Relaxed structures from a DFT study of an adlayer of iPr-dad on Ni/Si-terminated NiSi(111)

They can include metastable forms and reference structures, such as a clean host or a free molecule. Learned potentials proposed many of the starting structures, and made any amorphous part.

A slab (C16H32N4Ni56Si64), relaxed in rev-vdW-DF2 with the first 68 atoms held:
172
Lattice="12.7812 0 0 -2.3901 12.0786 0 0 0 27.5" pbc="T T F"
Si 12.391 1.375 6
Si 5.402 4.395 6
Si 11.195 7.415 6
Si 4.207 10.434 6
Ni 7.761 0.351 6.214
Ni 0.773 3.371 6.214
Ni 6.566 6.391 6.214
Ni -0.422 9.41 6.214
Si 2.795 2.331 6.349
Si 8.588 5.351 6.349
Si 1.6 8.37 6.349
Si 7.393 11.39 6.349
Si 8.068 2.721 6.425
Si 1.08 5.741 6.425
Si 6.873 8.76 6.425
Si -0.115 11.78 6.425
Ni 10.09 1.681 6.56
Ni 3.102 4.701 6.56
Ni 8.895 7.721 6.56
Ni 1.907 10.74 6.56
Si 5.46 0.657 6.774
Si 11.253 3.677 6.774
Si 4.265 6.697 6.774
Si 10.058 9.716 6.774
Ni 4.741 2.824 7.511
Ni 10.534 5.844 7.511
Ni 3.546 8.863 7.511
Ni 9.339 11.883 7.511
Ni 1.213 1.257 7.78
Ni 7.007 4.277 7.78
Ni 0.018 7.296 7.78
Ni 5.811 10.316 7.78
Si 7.483 0.404 8.517
Si 0.494 3.424 8.517
Si 6.288 6.443 8.517
Si -0.701 9.463 8.517
Ni 8.646 2.4 8.731
Ni 1.658 5.42 8.731
Ni 7.451 8.439 8.731
Ni 0.463 11.459 8.731
Si 10.668 1.36 8.866
Si 3.16 1.75 8.942
Si 3.68 4.379 8.866
Si 8.953 4.77 8.942
Si 9.473 7.399 8.866
Si 1.965 7.789 8.942
Si 2.485 10.419 8.866
Si 7.758 10.809 8.942
Ni 5.182 0.71 9.077
Ni 10.975 3.73 9.077
Ni 3.987 6.749 9.077
Ni 9.78 9.769 9.077
Si 6.345 2.706 9.291
Si -0.643 5.725 9.291
Si 5.15 8.745 9.291
Si -1.838 11.765 9.291
Ni -0.167 1.853 10.028
Ni 5.627 4.873 10.028
Ni -1.362 7.892 10.028
Ni 4.432 10.912 10.028
Ni 9.087 0.286 10.296
Ni 2.099 3.305 10.296
Ni 7.892 6.325 10.296
Ni 0.903 9.345 10.296
Si 8.368 2.453 11.033
Si 1.38 5.472 11.033
Si 7.173 8.492 11.033
Si 0.185 11.512 11.033
Ni 9.529 4.444 11.22
Ni 8.341 10.475 11.215
Ni 3.726 1.449 11.261
Ni 2.543 7.489 11.252
Si 5.745 0.382 11.404
Si 11.517 3.376 11.397
Si 4.569 6.426 11.406
Si 10.338 9.421 11.412
Si 11.033 0.749 11.463
Si 4.04 3.813 11.47
Si 9.841 6.782 11.477
Si 2.845 9.858 11.461
Ni 6.055 2.754 11.591
Ni -0.911 5.737 11.56
Ni 4.865 8.792 11.588
Ni -2.116 11.777 11.57
Si 1.449 1.723 11.748
Si 0.263 7.75 11.721
Si 7.246 4.743 11.79
Si 6.061 10.777 11.779
Ni 7.694 0.881 12.517
Ni 6.51 6.915 12.55
Ni 0.593 3.927 12.653
Ni -0.58 9.991 12.691
Ni 9.938 2.267 12.845
Ni 2.956 5.396 12.817
Ni 1.76 11.431 12.848
Ni 8.762 8.291 12.86
Si 9.257 4.346 13.6
Si 2.221 7.445 13.643
Si 8.033 10.352 13.615
Ni 11.53 0.381 13.702
Si 3.339 1.398 13.654
Ni 4.487 3.481 13.712
Ni 10.423 6.406 13.719
Ni 3.319 9.518 13.683
Ni 1.024 1.687 13.904
Ni -0.089 7.718 13.879
Si 6.45 2.341 13.954
Ni 6.867 4.605 13.98
Si 4.928 5.84 14.004
Si 5.259 8.366 13.958
Si 10.68 8.713 14.022
Ni 5.645 10.627 13.958
Si -1.585 11.566 14.03
Si 3.743 11.909 13.972
Si 11.782 2.689 14.099
Si -0.235 5.523 14.052
Si 9.294 0.421 14.181
Si 2.268 3.671 14.185
Si 1.11 9.661 14.216
Si 8.155 6.493 14.251
N 10.751 9.358 15.657
H 9.619 2.241 15.812
N 1.65 4.064 15.773
N 11.417 3.272 15.882
C 0.466 4.899 15.887
C -1.52 10.69 15.887
H 2.98 10.215 16.047
N 0.91 10.259 15.979
H 9.797 7.678 16.345
C -0.741 4.28 16.442
H 0.687 5.832 16.434
C -0.182 10.835 16.436
H 8.149 9.55 16.481
H -2.221 11.308 16.472
C 10.261 2.665 16.605
H 3.331 3.241 16.611
H 4.613 0.457 16.728
H 9.158 4.543 16.764
C 10.114 8.649 16.777
C 2.167 10.358 16.782
H 11.333 0.798 16.87
H 3.471 5.717 16.908
C 2.447 3.796 16.983
H 2.106 8.232 17.228
H 11.573 4.744 17.319
C 8.858 9.352 17.3
H -0.058 11.542 17.267
C 9.412 3.668 17.381
C 2.374 11.714 17.447
C 10.76 1.514 17.477
H 1.343 1.986 17.459
H -0.789 7.818 17.489
C 2.961 5.077 17.646
H 8.47 3.175 17.661
C 2.219 9.187 17.762
H 9.099 10.309 17.791
H 3.413 11.769 17.805
H 9.903 0.982 17.916
C 11.116 8.349 17.893
C 1.707 2.892 17.97
H 8.353 8.716 18.043
H 2.143 5.653 18.108
H 11.401 1.888 18.292
H 9.895 4.006 18.312
H 3.191 9.177 18.278
H 1.717 11.87 18.317
H 0.838 3.409 18.411
H 3.681 4.829 18.441
H -1.314 9.277 18.374
H 1.42 9.266 18.516
H 10.649 7.727 18.673
H 2.372 2.595 18.797

A slab (C16H32N4Ni56Si64), relaxed in rev-vdW-DF2 with the first 68 atoms held:
172
Lattice="12.7812 0 0 -2.3901 12.0786 0 0 0 27.5" pbc="T T F"
Si 12.391 1.375 6
Si 5.402 4.395 6
Si 11.195 7.415 6
Si 4.207 10.434 6
Ni 7.761 0.351 6.214
Ni 0.773 3.371 6.214
Ni 6.566 6.391 6.214
Ni -0.422 9.41 6.214
Si 2.795 2.331 6.349
Si 8.588 5.351 6.349
Si 1.6 8.37 6.349
Si 7.393 11.39 6.349
Si 8.068 2.721 6.425
Si 1.08 5.741 6.425
Si 6.873 8.76 6.425
Si -0.115 11.78 6.425
Ni 10.09 1.681 6.56
Ni 3.102 4.701 6.56
Ni 8.895 7.721 6.56
Ni 1.907 10.74 6.56
Si 5.46 0.657 6.774
Si 11.253 3.677 6.774
Si 4.265 6.697 6.774
Si 10.058 9.716 6.774
Ni 4.741 2.824 7.511
Ni 10.534 5.844 7.511
Ni 3.546 8.863 7.511
Ni 9.339 11.883 7.511
Ni 1.213 1.257 7.78
Ni 7.007 4.277 7.78
Ni 0.018 7.296 7.78
Ni 5.811 10.316 7.78
Si 7.483 0.404 8.517
Si 0.494 3.424 8.517
Si 6.288 6.443 8.517
Si -0.701 9.463 8.517
Ni 8.646 2.4 8.731
Ni 1.658 5.42 8.731
Ni 7.451 8.439 8.731
Ni 0.463 11.459 8.731
Si 10.668 1.36 8.866
Si 3.16 1.75 8.942
Si 3.68 4.379 8.866
Si 8.953 4.77 8.942
Si 9.473 7.399 8.866
Si 1.965 7.789 8.942
Si 2.485 10.419 8.866
Si 7.758 10.809 8.942
Ni 5.182 0.71 9.077
Ni 10.975 3.73 9.077
Ni 3.987 6.749 9.077
Ni 9.78 9.769 9.077
Si 6.345 2.706 9.291
Si -0.643 5.725 9.291
Si 5.15 8.745 9.291
Si -1.838 11.765 9.291
Ni -0.167 1.853 10.028
Ni 5.627 4.873 10.028
Ni -1.362 7.892 10.028
Ni 4.432 10.912 10.028
Ni 9.087 0.286 10.296
Ni 2.099 3.305 10.296
Ni 7.892 6.325 10.296
Ni 0.903 9.345 10.296
Si 8.368 2.453 11.033
Si 1.38 5.472 11.033
Si 7.173 8.492 11.033
Si 0.185 11.512 11.033
Ni 9.536 4.438 11.212
Ni 8.334 10.475 11.217
Ni 3.724 1.454 11.304
Ni 2.524 7.497 11.278
Si 5.736 0.362 11.412
Si 11.551 3.375 11.414
Si 4.045 3.816 11.413
Si 4.541 6.422 11.423
Si 10.347 9.429 11.416
Si 11.028 0.748 11.478
Si 9.823 6.811 11.453
Ni 4.853 8.771 11.543
Si 2.849 9.839 11.473
Ni 6.062 2.736 11.571
Ni -0.929 5.75 11.58
Ni -2.118 11.774 11.573
Si 0.242 7.74 11.734
Si 1.429 1.726 11.768
Si 7.25 4.743 11.771
Si 6.046 10.777 11.793
Ni 7.698 0.882 12.535
Ni 0.693 3.92 12.58
Ni 6.439 6.925 12.644
Ni -0.539 9.947 12.693
Ni 9.941 2.305 12.829
Ni 2.962 5.364 12.788
Ni 8.745 8.343 12.848
Ni 1.734 11.358 12.86
Ni 4.498 3.363 13.604
Si 9.18 4.344 13.6
Si 8.047 10.431 13.609
Ni 11.581 0.448 13.71
Si 3.317 1.329 13.685
Ni 10.286 6.449 13.672
Ni 3.346 9.457 13.692
Si 5.421 8.575 13.831
Si 6.458 2.318 13.93
Ni 6.837 4.584 13.943
Ni -0.098 7.523 13.902
Si 3.698 11.878 13.941
Ni 1.057 1.762 13.966
Si 11.852 2.836 13.994
Si -0.612 5.306 13.972
Si 2.276 7.29 13.964
Si 10.72 8.706 13.984
Ni 5.681 10.783 13.997
Si -1.497 11.615 13.986
Si 4.831 5.63 14.11
Si 8.092 6.509 14.235
Si 1.126 9.51 14.247
Si 9.355 0.552 14.254
Si 2.352 3.707 14.258
N 10.747 9.38 15.604
N 4.272 6.159 15.692
C 2.909 6.631 15.805
C -1.504 10.7 15.837
N 1.91 4.375 15.971
N 0.905 10.185 15.999
H 0.771 2.651 16.186
H 2.949 9.928 16.226
H 4.798 0.356 16.321
C 1.97 5.651 16.319
H 9.651 7.78 16.282
H 2.851 7.544 16.42
C -0.175 10.834 16.392
H -2.205 11.344 16.393
H 6.671 4.804 16.506
H 8.205 9.811 16.532
H 6.645 7.408 16.56
C 10.077 8.701 16.726
C 2.129 10.33 16.849
C 1.175 3.43 16.864
H 5.205 3.924 16.986
H -0.67 4.592 16.957
C 4.972 6.092 17.002
H 1.251 5.99 17.075
H 5.191 8.266 17.126
H 3.007 2.305 17.191
C 5.804 4.825 17.186
H -0.038 11.598 17.169
C 2.469 11.778 17.203
C 5.796 7.355 17.262
H -0.897 7.67 17.344
C 8.917 9.509 17.316
C 0.002 4.032 17.627
H 3.502 11.821 17.579
C 2.202 2.767 17.782
H 4.166 6.055 17.758
C 11.081 8.273 17.798
H 9.269 10.416 17.834
H 1.665 8.45 17.87
H 4.202 0.101 17.991
H -0.58 3.21 18.069
H 8.377 8.898 18.054
C 1.977 9.476 18.11
H 6.185 4.782 18.219
H 6.2 7.353 18.288
H -1.243 9.15 18.287
H 1.716 1.987 18.389
H 2.653 3.508 18.462
H 0.321 4.69 18.451
H 10.583 7.675 18.577
H 2.934 9.434 18.651
H 1.22 9.91 18.782

A slab (C24H48N6Ni56Si64), relaxed in rev-vdW-DF2 with the first 68 atoms held:
198
Lattice="12.7812 0 0 -2.3901 12.0786 0 0 0 27.5" pbc="T T F"
Si 12.391 1.375 6
Si 5.402 4.395 6
Si 11.195 7.415 6
Si 4.207 10.434 6
Ni 7.761 0.351 6.214
Ni 0.773 3.371 6.214
Ni 6.566 6.391 6.214
Ni -0.422 9.41 6.214
Si 2.795 2.331 6.349
Si 8.588 5.351 6.349
Si 1.6 8.37 6.349
Si 7.393 11.39 6.349
Si 8.068 2.721 6.425
Si 1.08 5.741 6.425
Si 6.873 8.76 6.425
Si -0.115 11.78 6.425
Ni 10.09 1.681 6.56
Ni 3.102 4.701 6.56
Ni 8.895 7.721 6.56
Ni 1.907 10.74 6.56
Si 5.46 0.657 6.774
Si 11.253 3.677 6.774
Si 4.265 6.697 6.774
Si 10.058 9.716 6.774
Ni 4.741 2.824 7.511
Ni 10.534 5.844 7.511
Ni 3.546 8.863 7.511
Ni 9.339 11.883 7.511
Ni 1.213 1.257 7.78
Ni 7.007 4.277 7.78
Ni 0.018 7.296 7.78
Ni 5.811 10.316 7.78
Si 7.483 0.404 8.517
Si 0.494 3.424 8.517
Si 6.288 6.443 8.517
Si -0.701 9.463 8.517
Ni 8.646 2.4 8.731
Ni 1.658 5.42 8.731
Ni 7.451 8.439 8.731
Ni 0.463 11.459 8.731
Si 10.668 1.36 8.866
Si 3.16 1.75 8.942
Si 3.68 4.379 8.866
Si 8.953 4.77 8.942
Si 9.473 7.399 8.866
Si 1.965 7.789 8.942
Si 2.485 10.419 8.866
Si 7.758 10.809 8.942
Ni 5.182 0.71 9.077
Ni 10.975 3.73 9.077
Ni 3.987 6.749 9.077
Ni 9.78 9.769 9.077
Si 6.345 2.706 9.291
Si -0.643 5.725 9.291
Si 5.15 8.745 9.291
Si -1.838 11.765 9.291
Ni -0.167 1.853 10.028
Ni 5.627 4.873 10.028
Ni -1.362 7.892 10.028
Ni 4.432 10.912 10.028
Ni 9.087 0.286 10.296
Ni 2.099 3.305 10.296
Ni 7.892 6.325 10.296
Ni 0.903 9.345 10.296
Si 8.368 2.453 11.033
Si 1.38 5.472 11.033
Si 7.173 8.492 11.033
Si 0.185 11.512 11.033
Ni 9.539 4.472 11.206
Ni 2.557 7.481 11.23
Ni 8.337 10.476 11.238
Ni 3.744 1.458 11.297
Si 5.761 0.387 11.434
Si 11.512 3.386 11.392
Si 4.062 3.802 11.408
Si 4.594 6.444 11.377
Si 10.347 9.427 11.422
Si 2.851 9.852 11.445
Si 11.026 0.764 11.474
Si 9.841 6.815 11.477
Ni 6.089 2.75 11.62
Ni -0.916 5.755 11.571
Ni 4.872 8.794 11.58
Ni -2.115 11.779 11.568
Si 1.451 1.724 11.733
Si 0.275 7.746 11.704
Si 7.253 4.737 11.785
Si 6.047 10.799 11.786
Ni 7.681 0.903 12.599
Ni 0.59 3.931 12.635
Ni 6.518 6.93 12.623
Ni -0.554 9.975 12.679
Ni 2.95 5.347 12.779
Ni 1.726 11.38 12.832
Ni 9.936 2.315 12.868
Ni 8.784 8.346 12.894
Si 9.323 4.432 13.54
Ni 4.444 3.391 13.626
Si 2.226 7.412 13.591
Ni 11.563 0.386 13.693
Si 3.296 1.339 13.667
Ni 10.413 6.462 13.74
Ni 3.341 9.492 13.668
Si 8.02 10.38 13.653
Ni 1.006 1.71 13.881
Si 4.897 5.767 13.854
Ni -0.091 7.688 13.853
Si 5.327 8.439 13.926
Ni 6.87 4.535 13.992
Si -0.287 5.496 14.048
Ni 5.662 10.679 13.971
Si -1.49 11.598 13.992
Si 3.693 11.836 13.951
Si 11.78 2.705 14.138
Si 10.719 8.755 14.082
Si 9.335 0.477 14.159
Si 2.253 3.656 14.174
Si 1.141 9.595 14.215
Si 8.147 6.632 14.273
Si 6.153 2.115 14.394
N 10.78 9.511 15.676
N 1.677 4.137 15.753
C -1.373 10.804 15.84
C 0.469 4.937 15.865
C 7.65 4.86 15.919
N 7.709 6.285 15.949
N 6.611 2.654 16.026
N 11.52 3.212 15.984
C 6.489 4.081 16.007
H 8.602 4.314 16.017
N 0.981 10.083 16.02
H 9.655 2.297 16.186
H 11.421 0.54 16.305
H 5.539 4.529 16.322
H 2.398 7.798 16.29
H 3.046 10.198 16.305
H 0.672 5.889 16.382
C -0.042 10.799 16.442
H -2.005 11.492 16.422
C -0.674 4.272 16.492
H 9.698 7.98 16.495
H 3.375 3.383 16.602
H 5.294 7.411 16.56
H 8.163 0.556 16.786
C 10.543 2.462 16.827
H 4.111 12.052 16.773
H 7.685 8.079 16.94
C 10.29 8.829 16.88
C 2.171 9.883 16.903
C 2.405 3.763 16.974
H 1.504 1.789 17.072
H -0.712 7.605 17.096
H 8.58 10.165 17.117
C 11.13 1.102 17.205
C 7.364 7.048 17.151
C 2.322 8.394 17.211
C 7.202 0.623 17.316
H 3.182 5.764 17.317
H 0.11 11.431 17.323
C 6.696 2.056 17.366
H 11.697 4.705 17.41
H 4.569 1.672 17.549
C 5.862 7.104 17.451
H 10.375 0.513 17.747
C -1.358 8.236 17.726
C 9.388 9.73 17.727
C 1.733 2.627 17.751
H 5.487 6.127 17.791
H 1.471 8.028 17.803
H 3.243 8.238 17.791
H 12.009 1.227 17.855
H 7.436 2.662 17.923
H 9.674 4.177 17.905
C 2.687 4.962 17.88
C 5.367 2.173 18.118
C 10.119 3.192 18.098
H 2.031 11.75 18.055
H 0.792 2.967 18.211
H 5.081 3.227 18.247
H 9.196 6.475 18.199
H -0.741 9.031 18.174
H 9.963 10.556 18.175
C 2.127 10.669 18.207
H 7.326 0.225 18.336
H 1.757 5.363 18.315
H 5.671 7.835 18.255
C 8.112 6.506 18.373
H 2.389 2.268 18.561
H 9.367 2.573 18.607
H 7.769 5.482 18.596
H 11.019 7.629 18.552
H 8.941 9.163 18.556
H 3.337 4.665 18.717
H 3.074 10.495 18.738
H 10.962 3.313 18.797
H 1.31 10.326 18.862
H 5.435 1.717 19.118
H 7.913 7.121 19.264

A slab (C24H48N6Ni56Si64), relaxed in rev-vdW-DF2 with the first 68 atoms held:
198
Lattice="12.7812 0 0 -2.3901 12.0786 0 0 0 27.5" pbc="T T F"
Si 12.391 1.375 6
Si 5.402 4.395 6
Si 11.195 7.415 6
Si 4.207 10.434 6
Ni 7.761 0.351 6.214
Ni 0.773 3.371 6.214
Ni 6.566 6.391 6.214
Ni -0.422 9.41 6.214
Si 2.795 2.331 6.349
Si 8.588 5.351 6.349
Si 1.6 8.37 6.349
Si 7.393 11.39 6.349
Si 8.068 2.721 6.425
Si 1.08 5.741 6.425
Si 6.873 8.76 6.425
Si -0.115 11.78 6.425
Ni 10.09 1.681 6.56
Ni 3.102 4.701 6.56
Ni 8.895 7.721 6.56
Ni 1.907 10.74 6.56
Si 5.46 0.657 6.774
Si 11.253 3.677 6.774
Si 4.265 6.697 6.774
Si 10.058 9.716 6.774
Ni 4.741 2.824 7.511
Ni 10.534 5.844 7.511
Ni 3.546 8.863 7.511
Ni 9.339 11.883 7.511
Ni 1.213 1.257 7.78
Ni 7.007 4.277 7.78
Ni 0.018 7.296 7.78
Ni 5.811 10.316 7.78
Si 7.483 0.404 8.517
Si 0.494 3.424 8.517
Si 6.288 6.443 8.517
Si -0.701 9.463 8.517
Ni 8.646 2.4 8.731
Ni 1.658 5.42 8.731
Ni 7.451 8.439 8.731
Ni 0.463 11.459 8.731
Si 10.668 1.36 8.866
Si 3.16 1.75 8.942
Si 3.68 4.379 8.866
Si 8.953 4.77 8.942
Si 9.473 7.399 8.866
Si 1.965 7.789 8.942
Si 2.485 10.419 8.866
Si 7.758 10.809 8.942
Ni 5.182 0.71 9.077
Ni 10.975 3.73 9.077
Ni 3.987 6.749 9.077
Ni 9.78 9.769 9.077
Si 6.345 2.706 9.291
Si -0.643 5.725 9.291
Si 5.15 8.745 9.291
Si -1.838 11.765 9.291
Ni -0.167 1.853 10.028
Ni 5.627 4.873 10.028
Ni -1.362 7.892 10.028
Ni 4.432 10.912 10.028
Ni 9.087 0.286 10.296
Ni 2.099 3.305 10.296
Ni 7.892 6.325 10.296
Ni 0.903 9.345 10.296
Si 8.368 2.453 11.033
Si 1.38 5.472 11.033
Si 7.173 8.492 11.033
Si 0.185 11.512 11.033
Ni 3.718 1.448 11.238
Ni 9.532 4.436 11.238
Ni 2.529 7.484 11.244
Ni 8.351 10.498 11.256
Si 5.709 0.37 11.401
Si 11.037 0.774 11.45
Si 11.539 3.378 11.421
Si 4.542 6.417 11.394
Si 10.351 9.415 11.426
Si 4.041 3.802 11.469
Si 9.835 6.8 11.451
Si 2.829 9.855 11.494
Ni 6.051 2.735 11.568
Ni -0.919 5.732 11.559
Ni 4.858 8.791 11.599
Ni -2.129 11.775 11.562
Si 1.444 1.708 11.746
Si 0.249 7.769 11.741
Si 6.075 10.753 11.718
Si 7.246 4.731 11.771
Ni 7.631 0.871 12.533
Ni 6.505 6.892 12.498
Ni 0.635 3.935 12.696
Ni -0.581 9.975 12.735
Ni 9.929 2.269 12.839
Ni 2.958 5.357 12.842
Ni 8.771 8.327 12.858
Ni 1.801 11.428 12.921
Si 3.414 1.401 13.609
Si 9.214 4.31 13.642
Si 2.154 7.405 13.623
Si 7.983 10.364 13.648
Ni 11.46 0.382 13.706
Ni 4.555 3.442 13.712
Ni 10.34 6.415 13.664
Ni 3.301 9.464 13.732
Ni 1.098 1.681 13.92
Ni -0.152 7.71 13.89
Ni 5.661 10.468 13.852
Si -1.641 11.583 13.893
Si 6.57 2.386 13.991
Si 11.85 2.677 14.018
Ni 6.866 4.61 13.97
Si -0.379 5.526 13.99
Si 4.94 5.806 13.953
Si 5.188 8.252 13.967
Si 3.82 11.759 14.031
Si 10.632 8.735 14.149
Si 9.174 0.467 14.183
Si 8.113 6.485 14.163
Si 2.334 3.623 14.266
Si 1.104 9.659 14.274
N 6.699 1.083 15.451
N 11.936 3.347 15.642
C 8.188 0.967 15.807
C -0.344 4.684 15.842
H 8.591 8.161 15.803
N 10.404 9.168 15.879
N 2.089 4.277 16.014
N 0.685 9.632 15.989
H 4.2 0.086 16.084
H 8.533 1.977 16.084
H 3.909 1.84 16.155
H 3.681 6.485 16.202
H 10.825 1.779 16.378
H 4.1 3.959 16.378
C 0.976 4.864 16.409
H 11.721 5.316 16.392
H 2.082 8.158 16.37
C 4.431 1.006 16.639
C 9.238 8.593 16.589
C -1.679 10.15 16.552
C -0.346 10.41 16.561
H 8.2 10.507 16.703
C 5.927 1.23 16.753
C 11.327 2.671 16.799
H 6.101 3.404 16.816
H 9.569 3.973 16.79
H 5.647 11.081 16.829
C 3.274 4.455 16.913
H 10.212 6.689 16.934
H 3.243 10.252 16.859
C 8.372 0.053 16.976
C 1.543 8.912 16.97
C 3.667 5.913 17.141
H 1.072 5.604 17.214
H 10.496 10.836 17.159
H -0.037 11.271 17.169
H 0.349 1.543 17.25
C 8.386 9.618 17.324
H 6.291 0.401 17.381
C 6.288 2.533 17.464
C 10.275 3.526 17.51
C 9.67 7.454 17.51
H -0.077 7.566 17.51
H 4.682 5.946 17.566
H 7.416 9.156 17.56
C 2.595 9.805 17.628
H 4.029 0.895 17.659
C -0.388 2.171 17.776
H 7.342 2.547 17.768
H 2.992 6.411 17.852
H 8.79 6.975 17.969
C 0.682 8.19 18.006
N 8.834 0.478 18.088
H 2.715 2.707 18.106
H 10.74 4.344 18.085
H 9.711 2.891 18.208
H 0.142 3.018 18.241
C 3.007 3.756 18.246
H 2.129 10.608 18.223
H 10.326 7.827 18.313
H 3.229 9.209 18.305
H 8.847 9.934 18.272
H 5.68 2.627 18.376
H 11.925 1.586 18.581
H 1.31 7.558 18.652
H 0.154 8.906 18.653
H 2.198 4.267 18.79
H 3.907 3.794 18.875
H 6.386 10.6 18.92
C 6.444 11.66 19.241
H 4.277 11.745 19.519
H 8.613 11.718 19.466
C 7.709 11.881 20.068
C 5.196 11.974 20.078
H 7.571 0.962 20.349
H 10.124 0.836 20.446
H 7.736 11.194 20.927
H 5.196 11.377 21.002

A slab (C24H48N6Ni56Si64), relaxed in rev-vdW-DF2 with the first 68 atoms held:
198
Lattice="12.7812 0 0 -2.3901 12.0786 0 0 0 27.5" pbc="T T F"
Si 12.391 1.375 6
Si 5.402 4.395 6
Si 11.195 7.415 6
Si 4.207 10.434 6
Ni 7.761 0.351 6.214
Ni 0.773 3.371 6.214
Ni 6.566 6.391 6.214
Ni -0.422 9.41 6.214
Si 2.795 2.331 6.349
Si 8.588 5.351 6.349
Si 1.6 8.37 6.349
Si 7.393 11.39 6.349
Si 8.068 2.721 6.425
Si 1.08 5.741 6.425
Si 6.873 8.76 6.425
Si -0.115 11.78 6.425
Ni 10.09 1.681 6.56
Ni 3.102 4.701 6.56
Ni 8.895 7.721 6.56
Ni 1.907 10.74 6.56
Si 5.46 0.657 6.774
Si 11.253 3.677 6.774
Si 4.265 6.697 6.774
Si 10.058 9.716 6.774
Ni 4.741 2.824 7.511
Ni 10.534 5.844 7.511
Ni 3.546 8.863 7.511
Ni 9.339 11.883 7.511
Ni 1.213 1.257 7.78
Ni 7.007 4.277 7.78
Ni 0.018 7.296 7.78
Ni 5.811 10.316 7.78
Si 7.483 0.404 8.517
Si 0.494 3.424 8.517
Si 6.288 6.443 8.517
Si -0.701 9.463 8.517
Ni 8.646 2.4 8.731
Ni 1.658 5.42 8.731
Ni 7.451 8.439 8.731
Ni 0.463 11.459 8.731
Si 10.668 1.36 8.866
Si 3.16 1.75 8.942
Si 3.68 4.379 8.866
Si 8.953 4.77 8.942
Si 9.473 7.399 8.866
Si 1.965 7.789 8.942
Si 2.485 10.419 8.866
Si 7.758 10.809 8.942
Ni 5.182 0.71 9.077
Ni 10.975 3.73 9.077
Ni 3.987 6.749 9.077
Ni 9.78 9.769 9.077
Si 6.345 2.706 9.291
Si -0.643 5.725 9.291
Si 5.15 8.745 9.291
Si -1.838 11.765 9.291
Ni -0.167 1.853 10.028
Ni 5.627 4.873 10.028
Ni -1.362 7.892 10.028
Ni 4.432 10.912 10.028
Ni 9.087 0.286 10.296
Ni 2.099 3.305 10.296
Ni 7.892 6.325 10.296
Ni 0.903 9.345 10.296
Si 8.368 2.453 11.033
Si 1.38 5.472 11.033
Si 7.173 8.492 11.033
Si 0.185 11.512 11.033
Ni 3.722 1.445 11.245
Ni 9.531 4.43 11.232
Ni 2.543 7.484 11.243
Ni 8.354 10.507 11.262
Si 5.711 0.366 11.411
Si 11.042 0.769 11.448
Si 11.539 3.383 11.419
Si 4.551 6.418 11.392
Si 10.34 9.42 11.417
Si 4.046 3.801 11.466
Si 9.834 6.786 11.451
Si 2.831 9.856 11.498
Ni 6.054 2.732 11.568
Ni -0.913 5.74 11.57
Ni 4.857 8.793 11.602
Ni -2.108 11.786 11.601
Si 1.453 1.723 11.732
Si 0.273 7.75 11.707
Si 6.079 10.754 11.722
Si 7.244 4.735 11.777
Ni 7.637 0.871 12.537
Ni 6.508 6.89 12.503
Ni 0.633 3.927 12.693
Ni -0.576 9.977 12.677
Ni 9.935 2.273 12.835
Ni 2.965 5.351 12.836
Ni 8.742 8.306 12.833
Ni 1.794 11.422 12.943
Si 3.411 1.403 13.618
Si 9.212 4.329 13.634
Si 2.157 7.386 13.631
Ni 11.498 0.367 13.69
Ni 4.562 3.441 13.711
Ni 10.334 6.424 13.678
Ni 3.292 9.462 13.741
Si 7.982 10.368 13.65
Ni -0.152 7.676 13.848
Ni 1.097 1.675 13.898
Si 4.948 5.808 13.94
Ni 5.655 10.481 13.854
Si 6.591 2.402 13.989
Si 11.85 2.656 14.028
Ni 6.878 4.627 13.979
Si -0.406 5.499 13.993
Si 5.197 8.262 13.967
Si 10.649 8.716 14.03
Si 3.818 11.769 14.031
Si -1.53 11.567 14.059
Si 9.201 0.47 14.183
Si 8.107 6.527 14.239
Si 1.08 9.597 14.23
Si 2.335 3.62 14.255
N 6.719 1.107 15.453
N 10.467 9.5 15.604
N 11.944 3.327 15.654
C 8.208 0.977 15.808
C -1.544 10.721 15.847
C -0.349 4.669 15.85
N 2.087 4.273 16.003
H 8.681 8.549 16.003
H 4.204 0.161 16.085
H 8.558 1.984 16.086
H 3.641 6.498 16.148
N 0.74 9.74 16.056
H 3.934 1.912 16.161
H 2.189 8.3 16.346
H 10.847 1.757 16.407
H 4.101 3.969 16.36
C 0.973 4.865 16.399
H 11.713 5.297 16.399
H -2.123 11.425 16.465
C 4.448 1.073 16.644
C 9.52 8.967 16.599
C -0.293 10.379 16.571
H 3.332 10.437 16.687
C 5.948 1.285 16.752
C 11.342 2.659 16.818
H 6.13 3.461 16.779
H 9.579 3.954 16.793
H 10.58 7.079 16.759
H 5.706 11.077 16.814
C 3.276 4.471 16.89
H 8.508 10.872 16.927
C 8.388 0.06 16.976
C 1.696 9.051 16.987
C 3.67 5.933 17.091
H 1.076 5.625 17.185
H 0.391 1.58 17.285
H 6.309 0.471 17.398
C 6.315 2.6 17.44
C 10.101 7.813 17.423
C 10.283 3.515 17.52
H 4.701 5.978 17.474
C 2.777 9.981 17.519
C 8.937 10.038 17.503
H 4.045 0.963 17.664
H 7.37 2.614 17.741
H 0.181 7.668 17.711
H -0.279 10.55 17.656
C -0.37 2.184 17.805
H 3.019 6.428 17.826
H 9.3 7.3 17.98
N 8.798 0.492 18.106
H 2.73 2.746 18.123
H 10.743 4.34 18.089
H 10.842 8.184 18.147
C 0.963 8.327 18.112
H 3.492 9.399 18.122
H 8.14 9.592 18.116
H 9.719 2.885 18.221
C 3.021 3.798 18.239
H 9.699 10.439 18.193
H 2.348 10.77 18.156
H 0.135 3.042 18.276
H 5.711 2.711 18.352
H 11.952 1.583 18.604
H 1.682 7.722 18.683
H 2.213 4.319 18.779
H 0.498 9.022 18.827
H 3.925 3.851 18.862
H 6.372 10.608 18.925
C 6.399 11.669 19.254
H 4.223 11.72 19.483
H 8.559 11.765 19.548
C 7.634 11.914 20.118
C 5.127 11.955 20.064
H 7.48 0.94 20.343
H 10.016 0.871 20.493
H 7.645 11.231 20.98
H 5.114 11.35 20.983
